Relaxed point defects in MgSn2O3 (Pnma)

Each is one defect in a periodic cell, named by the atoms that it adds and removes. Nearby atoms may have rearranged, and its site needn't be the most stable one. Unless it was free, the lattice is the bulk crystal's, which may come from another functional.

One interstitial Sn atom (Mg16O48Sn33, charge +2), loosely relaxed in r2SCAN:
97
Lattice="6.2958 -7.2416 0 6.2958 7.2416 0 0 0 16.4862" pbc="T T T"
Sn 7.812 -4.469 0.021
Sn 7.811 2.656 0.021
O 6.801 -2.656 0.768
O 6.802 0.843 0.768
O 7.018 -6.315 0.876
O 7.016 4.502 0.876
O 8.372 -4.312 2.225
O 8.372 2.498 2.224
O 2.042 -0.907 2.311
Sn 9.487 -0.907 2.571
Mg 7.131 -2.825 2.72
Mg 7.131 1.012 2.721
Mg 1.754 1.082 2.778
Sn 10.411 2.47 2.754
Sn 4.115 2.958 2.755
Mg 8.05 4.346 2.779
Sn 6.072 6.335 2.844
Sn 4.128 -0.907 2.864
O 7.474 -0.907 3.11
O 3.504 -2.857 3.772
O 3.504 1.043 3.773
O 9.859 -2.555 3.882
O 9.858 0.742 3.882
O 6.713 -6.649 4.204
O 6.713 4.835 4.205
O 6.462 -2.935 4.544
O 6.461 1.121 4.544
Sn 7.16 -0.907 5.292
Mg 4.563 -2.835 5.466
Mg 4.563 1.021 5.466
Sn 7.224 -4.515 5.635
Mg 10.769 0.781 5.607
Sn 7.223 2.701 5.634
Mg 4.475 4.647 5.607
Sn 1.088 -0.906 5.701
O 5.075 -0.907 5.799
O 5.201 -4.695 6.056
O 5.201 2.881 6.057
O 11.634 -0.906 6.155
O 3.77 -2.767 7.377
O 3.77 0.953 7.377
O 9.968 -2.666 7.456
O 9.967 0.852 7.457
Sn 4.683 -0.907 8.052
Sn 4.635 -4.568 8.23
Sn 4.635 2.755 8.23
Sn 7.953 -2.737 8.305
Sn 10.886 -0.907 8.311
Sn 7.953 0.923 8.306
Sn 1.751 0.896 8.353
Sn 8.047 4.532 8.353
O 2.702 -0.907 9.097
O 8.802 -0.907 9.077
O 2.627 2.713 9.113
O 8.923 2.715 9.113
O 7.398 -2.727 10.433
O 7.398 0.914 10.433
O 1.166 0.895 10.49
O 7.461 4.533 10.49
Mg 8.061 -4.515 11.011
Sn 5.383 -2.731 10.978
Mg 1.819 -0.907 11.016
Mg 8.005 -0.907 10.998
Sn 5.383 0.918 10.978
Sn 11.723 0.893 11.003
Mg 8.061 2.701 11.01
Sn 5.427 4.535 11.002
O 6.037 -0.906 12.043
O 6.063 -4.513 12.063
O 6.062 2.7 12.063
O 6.083 6.335 12.079
O 9.19 -0.906 12.608
O 2.904 2.743 12.643
O 9.199 2.686 12.643
O 2.908 -0.907 12.669
Mg 4.85 -0.907 13.638
Mg 4.922 -4.545 13.679
Sn 8.566 -2.703 13.689
Mg 11.25 -0.907 13.693
Sn 2.238 0.927 13.696
Sn 8.566 0.889 13.689
Mg 4.922 2.731 13.679
Sn 8.534 4.501 13.696
O 4.262 -2.745 14.232
O 4.262 0.932 14.232
O 10.586 0.883 14.256
O 4.291 4.545 14.256
O 5.68 -0.907 15.54
O 5.784 -4.534 15.609
O 5.783 2.72 15.609
O 5.847 6.335 15.619
Sn 7.655 -0.907 16.275
Sn 4.772 -2.739 16.351
Sn 4.772 0.925 16.352
Sn 11.187 0.907 16.381
Sn 4.891 4.521 16.381
Sn 1.566 -0.907 16.474

One interstitial Sn atom (Mg16O48Sn33, charge +3, atomic moments summing to 0.8 μB), loosely relaxed in r2SCAN:
97
Lattice="6.2958 -7.2416 0 6.2958 7.2416 0 0 0 16.4862" pbc="T T T"
Sn 7.735 -4.55 0.038
Sn 7.59 -0.908 0.032
Sn 7.737 2.735 0.036
O 6.744 -2.794 0.783
O 6.744 0.98 0.782
O 6.927 -6.461 0.987
O 6.929 4.642 0.983
O 8.435 -4.366 2.194
O 8.437 2.551 2.192
O 2.148 -0.907 2.376
O 7.791 -0.906 2.441
Sn 4.178 -4.749 2.748
Mg 7.329 -2.807 2.714
Sn 9.794 -0.906 2.673
Mg 7.327 0.995 2.712
Sn 4.177 2.935 2.747
Sn 6.258 6.331 2.694
Sn 4.233 -0.905 2.802
Mg 1.852 1.073 2.83
Mg 8.151 4.354 2.826
O 3.607 -2.853 3.766
O 3.606 1.039 3.767
O 9.753 -2.592 3.905
O 9.756 0.779 3.906
O 6.742 -6.668 4.159
O 6.746 4.845 4.159
O 6.542 -2.777 4.508
O 6.541 0.969 4.507
Mg 4.58 -2.792 5.487
Sn 7.18 -0.904 5.482
Mg 4.579 0.981 5.487
Sn 7.24 -4.469 5.598
Mg 10.78 0.812 5.588
Sn 7.239 2.666 5.592
Mg 4.479 4.617 5.589
Sn 1.044 -0.909 5.663
O 5.136 -0.905 5.946
O 5.226 -4.649 5.989
O 5.224 2.837 5.988
O 11.597 -0.908 6.112
O 3.754 -2.769 7.389
O 9.98 -2.687 7.438
O 9.981 0.874 7.437
O 3.755 0.956 7.389
Sn 4.64 -0.907 8.136
Sn 4.63 -4.557 8.225
Sn 4.631 2.744 8.225
Sn 7.97 -2.736 8.32
Sn 10.899 -0.906 8.28
Sn 1.725 0.916 8.339
Sn 7.969 0.923 8.318
Sn 8.019 4.511 8.338
O 2.646 -0.907 9.077
O 8.822 -0.907 9.077
O 2.621 2.731 9.12
O 8.917 2.697 9.119
O 7.379 -2.724 10.424
O 7.379 0.91 10.425
O 1.147 0.9 10.473
O 7.442 4.528 10.473
Mg 8.041 -4.515 11.017
Sn 5.36 -2.724 10.993
Mg 1.793 -0.907 11.011
Mg 7.995 -0.907 11.001
Sn 5.361 0.911 10.993
Sn 11.707 0.899 10.986
Mg 8.042 2.702 11.017
Sn 5.411 4.529 10.986
O 6.034 -4.521 12.068
O 6.023 -0.907 12.059
O 6.034 2.709 12.068
O 6.041 6.335 12.067
O 9.132 -0.907 12.636
O 2.912 -0.907 12.658
O 2.869 2.748 12.659
O 9.166 2.681 12.659
Mg 4.878 -4.568 13.682
Sn 8.478 -2.704 13.715
Mg 4.874 -0.907 13.692
Mg 11.154 -0.907 13.65
Sn 2.233 0.917 13.695
Sn 8.477 0.891 13.714
Mg 4.878 2.754 13.681
Sn 8.529 4.511 13.695
O 4.264 -2.75 14.253
O 4.264 0.937 14.253
O 10.499 0.87 14.272
O 4.204 4.557 14.273
O 5.718 -4.624 15.63
O 5.719 2.809 15.628
O 5.774 6.334 15.583
O 5.636 -0.907 15.661
Sn 4.738 -2.778 16.383
Sn 1.493 -0.908 16.399
Sn 11.072 0.863 16.367
Sn 4.738 0.964 16.384
Sn 4.776 4.563 16.367

O in place of one Mg atom (Mg15O49Sn32, charge -2), loosely relaxed in r2SCAN:
96
Lattice="6.2958 -7.2416 0 6.2958 7.2416 0 0 0 16.4862" pbc="T T T"
Sn 7.781 -0.91 0.043
Sn 1.496 -0.905 0.11
Sn 7.766 2.707 0.081
O 6.867 -6.318 0.526
O 6.845 -2.711 0.78
O 6.853 0.889 0.856
O 6.81 4.467 0.856
O 8.477 -4.479 2.024
O 2.035 -1 2.13
O 8.331 -0.934 2.205
O 8.322 2.694 2.247
Mg 7.524 -2.674 2.728
Sn 4.053 -4.526 2.817
Sn 10.36 -0.965 2.771
Sn 3.951 -0.816 2.761
Mg 7.723 0.875 2.805
Sn 4.136 2.647 2.843
Mg 7.682 4.513 2.774
O 7.239 -4.639 2.883
O 9.681 0.836 3.84
O 9.729 -2.798 3.872
O 3.398 -2.678 3.866
O 3.565 0.963 3.964
O 6.499 -2.488 4.404
O 6.535 4.459 4.402
O 6.626 0.906 4.472
O 6.353 -6.533 4.6
Sn 7.256 -4.731 5.124
Mg 4.642 -2.664 5.437
Sn 0.882 -0.932 5.464
Sn 7.273 -0.93 5.536
Mg 10.842 0.839 5.49
Sn 7.273 2.728 5.505
Mg 4.524 4.446 5.526
Mg 4.659 0.902 5.563
O 5.167 -4.516 5.922
O 11.439 -1.032 6.119
O 5.268 2.702 6.13
O 5.259 -0.879 6.153
O 3.744 -2.706 7.399
O 3.726 0.895 7.45
O 10.043 0.888 7.404
O 9.976 -2.798 7.452
Sn 4.71 -4.527 8.074
Sn 10.918 -0.956 8.198
Sn 4.646 -0.92 8.23
Sn 7.955 -2.754 8.288
Sn 1.675 0.877 8.292
Sn 8.03 0.912 8.319
Sn 4.619 2.686 8.257
Sn 8.021 4.495 8.306
O 2.605 -0.931 9.119
O 8.893 -0.923 9.096
O 2.572 2.677 9.126
O 8.961 2.708 9.119
O 7.413 -2.732 10.484
O 1.093 0.873 10.476
O 7.431 0.899 10.491
O 7.419 4.497 10.494
Mg 8.012 -4.557 11.013
Sn 5.387 -2.728 10.989
Mg 1.736 -0.926 11.013
Mg 8.051 -0.921 11.008
Sn 5.403 0.894 11.006
Sn 11.666 0.874 10.994
Mg 8.084 2.701 11.022
Sn 5.394 4.495 11.008
O 6.02 -4.548 12.065
O 6.036 -0.924 12.074
O 6.044 2.692 12.091
O 6.03 6.316 12.077
O 2.882 -0.915 12.629
O 9.195 -0.905 12.63
O 2.874 2.688 12.62
O 9.201 2.691 12.658
Mg 4.854 -4.521 13.681
Sn 8.526 -2.744 13.694
Mg 4.89 -0.912 13.698
Mg 11.196 -0.94 13.714
Sn 2.229 0.885 13.709
Sn 8.545 0.885 13.726
Mg 4.897 2.691 13.708
Sn 8.505 4.536 13.735
O 4.23 -2.702 14.234
O 4.25 0.89 14.226
O 10.578 0.883 14.239
O 4.244 4.49 14.215
O 5.71 -4.467 15.556
O 5.742 -0.897 15.606
O 5.746 2.687 15.606
O 5.713 6.251 15.619
Sn 7.738 -4.54 16.399
Sn 4.806 -2.714 16.413
Sn 4.815 0.894 16.417
Sn 11.165 0.889 16.393
Sn 4.812 4.495 16.426

O in place of one Mg atom (Mg15O49Sn32, charge -4), loosely relaxed in r2SCAN:
96
Lattice="6.2958 -7.2416 0 6.2958 7.2416 0 0 0 16.4862" pbc="T T T"
Sn 7.777 2.75 0.036
Sn 7.787 -4.556 0.109
Sn 1.49 -0.87 0.102
Sn 7.751 -0.892 0.176
O 6.809 -6.339 0.624
O 6.776 4.518 0.738
O 6.817 -2.729 0.835
O 6.843 0.979 0.842
O 8.374 -4.435 2.117
O 2.161 -1.112 2.07
O 8.314 2.797 2.168
O 8.097 -0.877 2.317
Sn 10.407 -0.884 2.584
Sn 4.051 -4.45 2.725
Sn 4.049 -0.895 2.746
Sn 4.007 2.64 2.714
Mg 7.345 4.581 2.703
Mg 7.686 -2.732 2.778
Mg 7.699 0.984 2.806
O 5.981 6.026 3.367
O 9.796 -2.714 3.774
O 9.726 0.965 3.804
O 3.594 -2.711 3.908
O 3.631 0.892 3.912
O 6.709 3.935 4.419
O 6.348 -5.953 4.498
O 6.617 -2.697 4.469
O 6.678 0.86 4.522
Sn 0.877 -0.56 4.882
Mg 4.912 4.519 5.221
Sn 7.251 -4.474 5.531
Mg 4.632 -2.656 5.543
Sn 7.348 -0.935 5.496
Mg 4.709 0.902 5.521
Mg 10.863 0.989 5.474
Sn 7.388 2.572 5.659
O 11.541 -0.878 6
O 5.209 -4.418 6.212
O 5.33 -0.897 6.154
O 5.301 2.683 6.188
O 10.073 -2.71 7.445
O 3.746 0.893 7.438
O 10.063 0.908 7.437
O 3.718 -2.639 7.471
Sn 11.065 -0.916 8.077
Sn 4.641 -4.492 8.243
Sn 4.672 2.735 8.201
Sn 8.063 -2.676 8.319
Sn 4.663 -0.875 8.253
Sn 1.699 0.918 8.288
Sn 8.042 0.86 8.343
Sn 7.981 4.567 8.29
O 2.6 -0.868 9.147
O 2.614 2.722 9.123
O 8.889 2.728 9.112
O 8.987 -0.907 9.177
O 7.416 -2.698 10.505
O 1.08 0.927 10.479
O 7.433 0.905 10.527
O 7.396 4.543 10.474
Mg 8.018 -4.52 11.017
Sn 5.385 -2.688 11.002
Mg 1.705 -0.881 11.02
Mg 8.068 -0.904 11.045
Sn 5.394 0.907 11
Sn 11.649 0.922 11.002
Mg 8.023 2.739 11.019
Sn 5.364 4.538 10.987
O 6.018 -4.499 12.061
O 6.039 -0.895 12.094
O 6.027 2.725 12.059
O 6.018 6.347 12.061
O 2.859 -0.884 12.619
O 2.86 2.71 12.628
O 9.164 2.748 12.629
O 9.182 -0.897 12.663
Mg 4.891 -4.481 13.695
Sn 8.516 -2.736 13.744
Mg 4.906 -0.884 13.721
Mg 11.163 -0.904 13.689
Sn 2.205 0.908 13.74
Sn 8.546 0.934 13.727
Mg 4.886 2.704 13.686
Sn 8.51 4.569 13.73
O 10.579 0.937 14.148
O 4.241 -2.673 14.195
O 4.237 0.904 14.207
O 4.252 4.508 14.164
O 5.747 -4.446 15.547
O 5.752 2.683 15.545
O 5.759 -0.874 15.617
O 5.659 6.317 15.574
Sn 4.832 -2.717 16.417
Sn 4.826 0.936 16.423
Sn 11.121 0.932 16.39
Sn 4.779 4.529 16.386

O in place of one Mg atom (Mg15O49Sn32, charge -1, atomic moments summing to 0.8 μB), loosely relaxed in r2SCAN:
96
Lattice="6.2958 -7.2416 0 6.2958 7.2416 0 0 0 16.4862" pbc="T T T"
Sn 1.491 -0.904 0.126
Sn 7.779 -0.909 0.052
Sn 7.761 2.703 0.087
O 6.861 -6.318 0.526
O 6.843 -2.711 0.777
O 6.803 4.469 0.847
O 6.843 0.888 0.855
O 8.442 -4.477 2.042
O 2.013 -1.002 2.147
O 8.325 -0.931 2.211
O 8.313 2.695 2.247
Mg 7.522 -2.67 2.734
Sn 4.042 -4.527 2.801
Sn 10.35 -0.959 2.77
Sn 3.929 -0.826 2.76
Mg 7.714 0.877 2.802
Sn 4.105 2.646 2.839
Mg 7.662 4.507 2.77
O 7.196 -4.633 2.885
O 9.689 0.853 3.833
O 9.72 -2.799 3.869
O 3.406 -2.687 3.862
O 3.555 0.951 3.959
O 6.503 -2.494 4.415
O 6.526 4.46 4.399
O 6.62 0.909 4.465
O 6.357 -6.541 4.59
Sn 7.231 -4.727 5.117
Mg 4.638 -2.664 5.442
Sn 0.868 -0.942 5.464
Sn 7.261 -0.92 5.538
Mg 10.84 0.837 5.49
Sn 7.257 2.725 5.511
Mg 4.513 4.447 5.527
Mg 4.646 0.9 5.566
O 5.175 -4.52 5.906
O 11.432 -1.029 6.11
O 5.254 -0.877 6.148
O 5.255 2.701 6.121
O 3.75 -2.712 7.393
O 10.044 0.891 7.404
O 9.979 -2.794 7.451
O 3.728 0.897 7.451
Sn 4.716 -4.528 8.072
Sn 10.929 -0.957 8.197
Sn 4.652 -0.921 8.228
Sn 7.968 -2.753 8.292
Sn 1.685 0.878 8.283
Sn 8.031 0.915 8.312
Sn 4.628 2.689 8.254
Sn 8.031 4.492 8.299
O 2.607 -0.933 9.102
O 8.899 -0.919 9.085
O 2.578 2.676 9.115
O 8.969 2.707 9.108
O 7.422 -2.731 10.478
O 1.103 0.874 10.462
O 7.444 0.9 10.485
O 7.426 4.496 10.481
Mg 8.024 -4.556 11.009
Sn 5.397 -2.725 10.991
Mg 1.745 -0.927 11.005
Mg 8.065 -0.921 11.005
Sn 5.414 0.896 11
Sn 11.677 0.876 10.994
Mg 8.095 2.703 11.018
Sn 5.403 4.494 11.005
O 6.034 -4.548 12.069
O 6.048 -0.921 12.076
O 6.056 2.693 12.094
O 6.041 6.316 12.077
O 2.885 -0.916 12.63
O 9.205 -0.907 12.635
O 2.881 2.686 12.625
O 9.206 2.697 12.664
Mg 4.865 -4.519 13.685
Sn 8.535 -2.742 13.693
Mg 4.895 -0.911 13.695
Mg 11.202 -0.941 13.712
Sn 2.233 0.883 13.709
Sn 8.557 0.884 13.725
Mg 4.899 2.688 13.707
Sn 8.514 4.535 13.734
O 4.238 -2.7 14.25
O 4.253 0.888 14.244
O 4.25 4.489 14.233
O 10.589 0.883 14.253
O 5.704 -4.467 15.579
O 5.743 -0.896 15.618
O 5.736 2.679 15.626
O 5.717 6.254 15.633
Sn 7.74 -4.539 16.406
Sn 4.814 -2.706 16.413
Sn 4.816 0.887 16.422
Sn 11.16 0.888 16.396
Sn 4.815 4.495 16.423

O in place of one Mg atom (Mg15O49Sn32, charge -3, atomic moments summing to 0.8 μB), loosely relaxed in r2SCAN:
96
Lattice="6.2958 -7.2416 0 6.2958 7.2416 0 0 0 16.4862" pbc="T T T"
Sn 7.765 -0.918 0.049
Sn 7.84 -4.553 0.087
Sn 1.507 -0.895 0.112
Sn 7.741 2.702 0.105
O 6.875 -6.331 0.61
O 6.8 -2.7 0.71
O 6.83 0.865 0.845
O 6.814 4.507 0.833
O 8.487 -4.28 2.05
O 2.085 -1.028 2.122
O 8.282 -0.981 2.209
O 8.192 2.686 2.273
Sn 4.028 -4.547 2.685
Mg 7.308 -2.783 2.674
Sn 10.332 -1.006 2.714
Sn 4.01 -0.828 2.722
Mg 7.676 0.842 2.784
Sn 4.055 2.712 2.769
Mg 7.664 4.523 2.769
O 5.973 -4.339 3.123
O 3.495 -2.779 3.796
O 9.74 0.909 3.77
O 9.893 -2.709 3.923
O 3.617 0.907 3.907
O 6.598 -2.271 4.431
O 6.31 -6.754 4.466
O 6.667 0.929 4.491
O 6.625 4.471 4.464
Sn 7.082 -4.863 4.795
Mg 4.78 -2.686 5.364
Sn 0.952 -0.964 5.504
Mg 10.846 0.782 5.475
Mg 4.692 0.911 5.523
Sn 7.34 2.711 5.516
Sn 7.35 -0.841 5.59
Mg 4.639 4.454 5.554
O 5.202 -4.578 5.931
O 11.52 -1.033 6.216
O 5.295 -0.858 6.181
O 5.331 2.692 6.156
O 3.794 -2.728 7.394
O 3.746 0.914 7.443
O 10.063 0.874 7.426
O 10.019 -2.805 7.472
Sn 4.764 -4.542 8.054
Sn 10.946 -0.959 8.245
Sn 4.675 -0.922 8.208
Sn 7.994 -2.765 8.297
Sn 1.707 0.884 8.289
Sn 8.047 0.921 8.332
Sn 4.664 2.677 8.26
Sn 8.068 4.478 8.311
O 2.627 -0.932 9.111
O 8.902 -0.93 9.112
O 2.606 2.672 9.148
O 8.998 2.705 9.148
O 7.412 -2.739 10.481
O 1.106 0.872 10.479
O 7.445 0.894 10.516
O 7.43 4.497 10.503
Mg 8.021 -4.557 11.024
Sn 5.385 -2.732 10.987
Mg 1.749 -0.926 11.014
Mg 8.048 -0.933 11.024
Sn 5.41 0.894 11.006
Sn 11.675 0.873 10.991
Mg 8.089 2.701 11.033
Sn 5.403 4.495 11.017
O 6.027 -4.549 12.064
O 6.036 -0.93 12.073
O 6.051 2.692 12.099
O 6.031 6.317 12.08
O 2.88 -0.923 12.636
O 9.189 -0.908 12.642
O 2.871 2.694 12.634
O 9.198 2.691 12.664
Mg 4.869 -4.536 13.688
Sn 8.527 -2.755 13.73
Mg 4.876 -0.911 13.691
Mg 11.185 -0.928 13.712
Sn 2.216 0.894 13.734
Sn 8.538 0.881 13.736
Mg 4.898 2.693 13.713
Sn 8.509 4.532 13.739
O 4.241 -2.715 14.214
O 4.244 0.896 14.219
O 10.561 0.885 14.238
O 4.258 4.496 14.207
O 5.716 -4.503 15.562
O 5.726 -0.89 15.579
O 5.745 2.681 15.612
O 5.727 6.29 15.6
Sn 4.812 -2.745 16.387
Sn 4.806 0.881 16.42
Sn 11.186 0.92 16.415
Sn 4.823 4.526 16.419

O in place of one Sn atom (Mg16O49Sn31, charge -2), loosely relaxed in r2SCAN:
96
Lattice="6.2958 -7.2416 0 6.2958 7.2416 0 0 0 16.4862" pbc="T T T"
Sn 7.785 -4.48 0.012
Sn 7.703 -0.895 0.022
Sn 7.712 2.694 0.024
Sn 1.237 -0.889 0.271
O 6.825 0.91 0.82
O 6.883 -6.316 0.902
O 6.868 -2.733 0.851
O 6.851 4.559 0.936
O 8.379 -4.507 2.225
O 2.089 -0.886 2.179
O 8.321 -0.89 2.256
O 8.334 2.713 2.254
Sn 4.068 -4.533 2.733
Mg 7.708 -2.71 2.749
Sn 4.152 -0.889 2.679
Mg 7.652 0.913 2.73
Sn 4.105 2.74 2.719
Sn 10.341 -0.883 2.752
Mg 1.497 0.943 2.816
Mg 7.777 4.526 2.818
O 3.433 -2.663 3.796
O 9.729 -2.702 3.829
O 3.441 0.888 3.795
O 9.709 0.908 3.844
O 6.601 -6.324 4.404
O 6.574 -2.699 4.391
O 6.551 0.911 4.392
O 6.595 4.549 4.414
Mg 4.544 -2.696 5.446
Mg 4.549 0.912 5.446
Sn 7.209 -4.498 5.486
Sn 0.919 -0.885 5.509
Sn 7.218 -0.891 5.468
Mg 10.839 0.922 5.462
Sn 7.211 2.715 5.479
Mg 4.556 4.544 5.461
O 5.182 -4.508 5.978
O 5.189 -0.894 5.993
O 11.483 -0.884 5.99
O 5.182 2.728 5.986
O 3.698 -2.704 7.366
O 9.998 -2.695 7.375
O 3.697 0.918 7.36
O 9.975 0.925 7.364
Sn 4.599 -4.513 8.172
Sn 4.61 -0.891 8.172
Sn 10.896 -0.878 8.177
Sn 4.602 2.727 8.174
Sn 7.95 -2.705 8.311
Sn 1.671 0.918 8.316
Sn 7.938 0.929 8.324
Sn 7.956 4.544 8.311
O 2.6 -0.891 9.06
O 8.871 -0.879 9.085
O 2.589 2.73 9.066
O 8.877 2.726 9.084
O 7.383 -2.712 10.41
O 7.407 4.562 10.403
O 1.159 0.912 10.451
O 7.368 0.928 10.46
Sn 5.343 -2.705 11.005
Mg 8 -0.897 11.008
Sn 11.719 0.919 10.982
Sn 5.364 4.551 10.958
Mg 8.08 -4.509 11.063
Mg 1.804 -0.896 11.064
Sn 5.347 0.928 11.098
Mg 8.034 2.756 11.05
O 6.039 -0.94 12.049
O 6.048 2.803 12.025
O 6.071 -4.546 12.072
O 6.045 6.363 12.088
O 3.099 3.19 12.411
O 3.079 -1.24 12.461
O 9.29 2.504 12.54
O 9.19 -0.853 12.607
Mg 4.853 -4.571 13.65
Sn 8.528 -2.678 13.647
Mg 4.788 2.798 13.612
Mg 4.739 -0.896 13.652
Mg 11.192 -0.886 13.701
Sn 8.518 0.938 13.674
Sn 2.235 -2.494 13.826
O 4.581 0.967 14.135
O 4.292 -2.809 14.273
O 10.546 0.877 14.319
O 4.235 4.617 14.354
O 2.668 -1.026 15.472
O 5.783 -4.585 15.611
O 5.717 -0.974 15.635
O 5.732 2.839 15.669
O 5.784 6.378 15.66
Sn 4.713 0.897 16.174
Sn 4.771 -2.722 16.36
Sn 11.068 0.969 16.406
Sn 4.756 4.525 16.423

O in place of one Sn atom (Mg16O49Sn31, charge -4), loosely relaxed in r2SCAN:
96
Lattice="6.2958 -7.2416 0 6.2958 7.2416 0 0 0 16.4862" pbc="T T T"
Sn 7.805 -4.553 0.084
Sn 1.513 -0.877 0.081
Sn 7.718 -0.906 0.058
Sn 11.094 0.905 0.095
Sn 7.718 2.713 0.057
O 6.872 -2.73 0.902
O 6.799 0.903 0.863
O 6.873 4.54 0.897
O 6.906 -6.336 0.958
O 8.384 -4.516 2.27
O 2.086 -0.914 2.269
O 8.333 -0.896 2.303
O 8.331 2.707 2.302
Sn 4.111 -0.916 2.75
Mg 7.657 0.905 2.746
Sn 4.067 -4.537 2.783
Mg 7.73 -2.719 2.786
Sn 10.364 -0.891 2.785
Mg 1.482 0.906 2.811
Sn 4.113 2.728 2.751
Mg 7.729 4.531 2.783
O 3.448 0.906 3.823
O 3.436 -2.698 3.862
O 9.735 -2.732 3.863
O 9.744 0.907 3.879
O 6.617 -6.336 4.424
O 6.596 -2.72 4.414
O 6.566 0.905 4.393
O 6.596 4.534 4.413
Sn 7.248 -4.515 5.506
Mg 4.582 -2.715 5.477
Sn 0.954 -0.912 5.505
Sn 7.233 -0.893 5.476
Mg 4.548 0.907 5.463
Mg 10.905 0.907 5.477
Sn 7.232 2.707 5.474
Mg 4.584 4.529 5.479
O 5.226 -4.519 5.989
O 5.201 -0.895 5.971
O 11.523 -0.908 5.99
O 5.202 2.708 5.971
O 3.631 0.907 7.334
O 3.734 -2.711 7.379
O 10.03 -2.719 7.379
O 10.044 0.907 7.352
Sn 4.665 -4.535 8.214
Sn 4.597 -0.875 8.182
Sn 10.962 -0.893 8.213
Sn 7.996 0.906 8.248
Sn 4.596 2.687 8.182
Sn 7.986 -2.692 8.293
Sn 7.984 4.5 8.291
Sn 1.625 0.907 8.428
O 2.574 -0.924 9.073
O 8.93 -0.852 9.055
O 2.576 2.734 9.077
O 8.929 2.663 9.057
O 7.408 -2.621 10.317
O 7.407 4.432 10.319
O 7.321 0.905 10.357
O 1.264 0.905 10.585
Sn 5.304 -2.609 10.906
Sn 5.306 4.422 10.906
Mg 8.008 -0.858 10.972
Mg 8.014 2.668 10.97
Mg 8.036 -4.411 11.111
Mg 1.741 -1.022 11.107
Sn 5.319 0.906 11.05
Sn 5.574 -6.342 11.352
O 6.066 -4.113 12.028
O 6.029 -0.891 12.03
O 6.03 2.704 12.031
O 6.065 5.932 12.024
O 3.163 -1.502 12.376
O 3.161 3.307 12.382
O 9.127 -0.757 12.595
O 9.13 2.565 12.598
O 6.208 -6.335 13.275
Mg 4.787 -0.963 13.642
Mg 4.783 2.77 13.641
Sn 8.653 -2.569 13.677
Sn 8.653 4.376 13.674
Mg 5.219 -4.712 13.803
Mg 11.516 -0.716 13.809
Sn 8.453 0.903 13.774
O 4.468 0.904 14.171
O 4.352 -2.886 14.345
O 4.356 4.696 14.346
O 10.313 0.9 14.62
O 5.714 -0.986 15.656
O 5.714 2.795 15.655
O 5.777 -4.593 15.788
O 5.78 6.403 15.79
Sn 4.738 0.905 16.212
Sn 4.823 -2.762 16.436
Sn 4.82 4.571 16.438

Mg in place of one O atom (Mg17O47Sn32, charge +2), loosely relaxed in r2SCAN:
96
Lattice="6.2958 -7.2416 0 6.2958 7.2416 0 0 0 16.4862" pbc="T T T"
Sn 7.755 -0.952 0.045
Sn 7.674 -4.684 0.092
Sn 7.79 2.734 0.053
O 6.844 -2.81 0.844
O 6.875 0.896 0.832
O 6.909 4.638 0.816
O 8.272 -0.962 2.249
O 8.299 2.755 2.225
Mg 6.347 -6.875 2.283
O 8.368 -4.66 2.362
O 1.882 -0.626 2.531
Sn 4.058 -0.887 2.641
Sn 4.204 2.789 2.631
Sn 4.018 -4.5 2.743
Mg 7.646 -2.809 2.754
Sn 10.239 -0.955 2.801
Mg 7.686 0.912 2.763
Mg 7.707 4.608 2.759
Mg 2.02 1.083 3.651
O 3.426 -2.664 3.762
O 9.761 -2.74 3.816
O 9.667 0.892 3.801
O 3.875 0.96 3.852
O 6.463 -6.382 4.234
O 6.563 -2.691 4.412
O 6.577 4.531 4.4
O 6.685 0.915 4.471
Mg 4.519 -2.653 5.451
Sn 0.858 -0.962 5.508
Sn 7.298 -0.901 5.503
Mg 10.768 0.911 5.468
Sn 7.318 2.745 5.501
Mg 4.575 4.485 5.484
Sn 7.131 -4.38 5.58
Mg 4.801 0.921 5.55
O 5.125 -4.506 5.961
O 11.44 -0.901 5.976
O 5.285 -0.92 6.064
O 5.316 2.746 6.083
O 3.697 -2.679 7.367
O 10.014 -2.747 7.376
O 3.769 0.917 7.384
O 9.979 0.907 7.385
Sn 4.577 -4.51 8.175
Sn 4.649 -0.907 8.193
Sn 10.897 -0.907 8.171
Sn 4.668 2.719 8.209
Sn 8.005 -2.76 8.283
Sn 1.716 0.911 8.283
Sn 7.959 0.905 8.297
Sn 7.976 4.565 8.281
O 8.868 -0.938 9.046
O 2.614 -0.886 9.076
O 2.627 2.704 9.09
O 8.867 2.74 9.054
O 7.385 -2.74 10.388
O 1.105 0.906 10.425
O 7.399 4.545 10.409
O 7.441 0.899 10.456
Sn 11.679 0.904 10.949
Sn 5.377 4.523 10.942
Mg 8.033 -4.531 10.988
Sn 5.366 -2.721 10.951
Mg 1.744 -0.9 10.985
Mg 8.027 -0.943 10.98
Sn 5.404 0.9 10.97
Mg 8.033 2.741 10.981
O 6.024 -4.53 12.033
O 6.044 -0.931 12.039
O 6.043 2.73 12.037
O 6.015 6.338 12.022
O 9.123 -0.962 12.64
O 2.891 -0.914 12.618
O 2.877 2.711 12.623
O 9.136 2.752 12.637
Mg 4.843 -4.525 13.625
Mg 11.098 -0.932 13.588
Sn 8.455 0.901 13.643
Sn 8.494 -2.766 13.735
Mg 4.922 -0.913 13.679
Sn 2.261 0.902 13.668
Mg 4.915 2.716 13.669
Sn 8.531 4.556 13.717
O 4.262 -2.712 14.242
O 4.287 0.904 14.244
O 10.485 0.896 14.165
O 4.229 4.497 14.244
O 5.694 6.335 15.481
O 5.68 -4.572 15.575
O 5.75 -0.93 15.642
O 5.782 2.744 15.625
Sn 10.975 0.892 16.248
Sn 1.378 -0.826 16.318
Sn 4.824 4.536 16.349
Sn 4.807 -2.745 16.378
Sn 4.855 0.914 16.393
